Relaxed point defects in YCoC6N6 (P63/mmc)

Each is one defect in a periodic cell, named by the atoms that it adds and removes. Nearby atoms may have rearranged, and its site needn't be the most stable one. Unless it was free, the lattice is the bulk crystal's, which may come from another functional.

One interstitial K atom (C36Co6KN36Y6, net moment 1 μB), relaxed in r2SCAN with the lattice free:
85
Lattice="-11.0865 -6.4841 0.0353 11.0865 -6.4841 0.0353 0 -0.0716 12.9819" pbc="T T T"
Co 0.001 -12.957 0.075
C 0.001 -11.383 1.077
C -5.078 -7.239 1.115
C -2.455 -7.222 1.119
C 2.457 -7.222 1.119
C 5.08 -7.239 1.115
C -3.749 -4.954 1.082
C 3.751 -4.954 1.082
C -9.775 -7.21 1.15
C 9.777 -7.21 1.15
N 0.001 -10.4 1.691
N -8.981 -7.698 1.837
N -5.871 -7.708 1.815
N -1.639 -7.669 1.811
N 1.641 -7.669 1.811
N 5.873 -7.708 1.815
N 8.983 -7.698 1.837
N -3.71 -4.013 1.755
N 3.712 -4.013 1.755
Y 0.001 -8.599 3.191
Y -3.662 -2.205 3.276
Y 3.664 -2.205 3.276
N 0.001 -10.355 4.674
N -3.734 -4.089 4.718
N 3.736 -4.089 4.718
N -5.795 -7.8 4.768
N 5.797 -7.8 4.768
N -1.526 -7.731 4.813
N 1.528 -7.731 4.813
N -2.12 -1.415 4.793
N 2.122 -1.415 4.793
C 0.001 -11.468 5.043
C -4.999 -7.307 5.448
C 5.001 -7.307 5.448
C -3.716 -5.009 5.421
C 3.718 -5.009 5.421
C -2.366 -7.265 5.463
C 2.368 -7.265 5.463
C -1.318 -0.921 5.477
C 1.32 -0.921 5.477
Co -3.699 -6.516 6.528
Co 3.701 -6.516 6.528
Co 0.001 -0.074 6.512
K 0.001 -9.209 7.208
C -1.277 -12.107 7.556
C 1.279 -12.107 7.556
C -3.682 -8.023 7.632
C 3.684 -8.023 7.632
C -2.382 -5.766 7.619
C 2.384 -5.766 7.619
C -5.031 -5.745 7.579
C 5.033 -5.745 7.579
C 0.001 -1.598 7.828
N -2.002 -11.497 8.241
N 2.004 -11.497 8.241
N -5.856 -5.265 8.235
N 5.858 -5.265 8.235
N -3.636 -8.951 8.325
N 3.638 -8.951 8.325
N -1.549 -5.362 8.316
N 1.551 -5.362 8.316
N 0.001 -2.578 8.458
Y -3.652 -10.85 9.765
Y 3.654 -10.85 9.765
Y 0.001 -4.394 9.835
N -8.993 -5.346 11.191
N -5.865 -5.343 11.199
N 5.867 -5.343 11.199
N 8.995 -5.346 11.191
N -3.695 -9.039 11.268
N 3.697 -9.039 11.268
N -1.612 -5.349 11.26
N 1.614 -5.349 11.26
N 0.001 -2.628 11.393
C -3.736 -8.096 11.94
C 3.738 -8.096 11.94
C -9.779 -5.819 11.9
C -5.07 -5.812 11.898
C -2.438 -5.812 11.927
C 2.44 -5.812 11.927
C 5.072 -5.812 11.898
C 9.781 -5.819 11.9
C 0.001 -1.64 11.997
Co -3.763 -6.561 13.002
Co 3.765 -6.561 13.002
